Relaxed point defects in AgNbO3 (C2/m)

Each is one defect in a periodic cell, named by the atoms that it adds and removes. Nearby atoms may have rearranged, and its site needn't be the most stable one. Unless it was free, the lattice is the bulk crystal's, which may come from another functional.

One O vacancy (Ag16Nb16O47), relaxed in r2SCAN:
79
Lattice="0.5527 -8.336 -7.173 -0.5527 -8.336 7.173 -7.8723 0 -21.5181" pbc="T T T"
O -6.254 -8.336 -25.462
O -6.761 -9.758 -23.35
O -6.761 -6.914 -23.35
Ag -7.787 -15.114 -21.539
Ag -7.787 -1.558 -21.539
O -6.294 -12.619 -21.227
O -6.294 -4.053 -21.227
Ag -5.946 -8.336 -20.346
Nb -5.664 -12.547 -19.541
Nb -5.664 -4.125 -19.541
O -6.876 -11.173 -18.754
O -6.876 -5.499 -18.754
O -6.882 -13.858 -18.672
O -6.882 -2.814 -18.672
O -6.911 -8.336 -18.329
Nb -8.099 -10.029 -17.919
Nb -8.099 -6.643 -17.919
O -4.576 -9.686 -17.242
O -4.576 -6.986 -17.242
Nb -5.732 -8.336 -16.395
O -7.147 -9.756 -16.175
O -7.147 -6.916 -16.175
Ag -5.762 -12.45 -15.818
Ag -5.762 -4.222 -15.818
O -5.104 -8.336 -14.7
Ag -3.644 -10.756 -14.328
Ag -3.644 -5.916 -14.328
O -2.071 -8.336 -14.04
Ag -6.173 -8.336 -12.889
O -4.764 -13.791 -12.553
O -4.764 -2.881 -12.553
O -4.845 -10.97 -12.462
O -4.845 -5.702 -12.462
Nb -1.468 -8.336 -12.336
O -2.696 -9.638 -11.457
O -2.696 -7.034 -11.457
O -2.689 -12.437 -11.111
O -2.689 -4.235 -11.111
Nb -3.875 -14.155 -10.806
Nb -3.875 -2.517 -10.806
Nb -3.915 -10.808 -10.687
Nb -3.915 -5.864 -10.687
O -5.137 -12.485 -10.373
O -5.137 -4.187 -10.373
O -5.196 -9.682 -9.791
O -5.196 -6.99 -9.791
Nb -6.515 -8.336 -9.317
O -3.012 -13.916 -9.004
O -3.012 -2.756 -9.004
O -2.979 -11.066 -8.934
O -2.979 -5.606 -8.934
Ag -1.588 -8.336 -8.679
Ag -5.034 -9.706 -7.122
Ag -5.034 -6.966 -7.122
O -2.716 -8.336 -6.924
Ag -2.023 -12.654 -5.659
Ag -2.023 -4.018 -5.659
O -0.586 -9.739 -5.41
O -0.586 -6.933 -5.41
Nb -2.03 -8.336 -5.254
O -3.179 -9.696 -4.415
O -3.179 -6.976 -4.415
Nb 0.208 -10.083 -3.605
Nb 0.208 -6.589 -3.605
O -0.923 -8.336 -3.259
O -1.017 -11.233 -2.916
O -1.017 -5.439 -2.916
O -0.905 -13.863 -2.714
O -0.905 -2.809 -2.714
Nb -2.193 -12.569 -1.908
Nb -2.193 -4.103 -1.908
Ag -2.107 -8.336 -1.493
O -1.481 -12.325 -0.264
O -1.481 -4.347 -0.264
Ag -0.048 -10.122 -0.002
Ag -0.048 -6.55 -0.002
O -1.211 -9.787 1.847
O -1.211 -6.885 1.847
O -1.461 -8.336 3.965
